Relaxed point defects in MgVSi2O6 (C2/c)

Each is one defect in a periodic cell, named by the atoms that it adds and removes. Nearby atoms may have rearranged, and its site needn't be the most stable one. Unless it was free, the lattice is the bulk crystal's, which may come from another functional.

One interstitial He atom (HeMg8O48Si16V8), relaxed in r2SCAN with the lattice free:
81
Lattice="-10.0951 -0.0183 0.0463 -1.9307 8.8667 4.9393 0.032 17.7496 -0.0164" pbc="T T T"
O -1.718 13.058 0.523
O -1.787 4.07 0.557
O -6.789 8.665 0.587
O -6.787 17.518 0.58
O -4.195 2.123 0.725
O -4.168 11.019 0.719
O -4.117 5.294 0.832
O -9.088 6.705 0.793
O -4.109 14.175 0.828
O -9.167 15.49 0.757
O -9.203 9.766 0.872
Si -3.353 18.523 0.939
O -9.188 18.604 0.857
Si -8.375 5.297 1
Si -3.364 9.666 0.951
Si -8.384 14.126 0.988
Mg -0.541 2.307 1.195
V -5.534 3.649 1.222
Mg -5.48 6.764 1.224
V -0.476 8.115 1.219
Mg -0.51 11.233 1.203
V -5.531 12.522 1.218
Mg -5.466 15.637 1.232
V -0.477 16.949 1.198
Si -2.63 5.184 1.459
Si -7.709 9.697 1.484
Si -2.628 14.048 1.478
Si -7.69 18.574 1.467
O -6.877 5.322 1.602
O -1.878 9.757 1.586
O -6.891 14.205 1.607
O -1.872 18.604 1.587
O -1.813 6.537 1.693
O -6.944 11.071 1.711
O -6.928 19.953 1.681
O -1.836 15.402 1.788
O -4.236 17.455 1.842
O -9.297 4.265 1.889
O -4.234 8.587 1.853
O -9.287 13.074 1.881
O -2.73 13.298 2.931
O -2.69 22.396 3.006
O -7.782 9.161 3.065
O -7.731 18.057 3.056
O -5.083 6.679 3.2
O -10.211 11.193 3.24
O -5.027 15.555 3.227
O -10.148 20.068 3.178
O -10.14 7.983 3.341
O -5.163 12.388 3.313
O -10.089 16.923 3.314
O -5.094 21.294 3.291
Si -4.312 8.049 3.432
Si -4.281 16.95 3.431
Si -9.35 21.423 3.423
Si -9.4 12.546 3.455
V -1.447 9.646 3.669
Mg -6.565 10.972 3.696
V -6.475 14.1 3.692
Mg -11.414 15.511 3.744
V -1.414 18.582 3.662
Mg -6.499 19.859 3.673
V -6.455 22.974 3.682
Mg -11.484 24.26 3.704
Si -3.661 12.381 3.905
Si -3.6 21.363 3.904
Si -8.653 8.081 3.97
Si -8.608 16.992 3.961
O -2.822 7.97 4.056
O -7.911 12.461 4.084
O -2.784 16.959 4.05
O -7.867 21.328 4.062
O -2.922 11.001 4.173
O -7.818 15.63 4.188
O -2.834 19.993 4.151
O -7.812 24.482 4.189
O -5.222 9.084 4.333
O -10.273 13.644 4.346
O -5.203 17.99 4.32
O -10.239 22.468 4.345
He -2.898 14.784 4.57
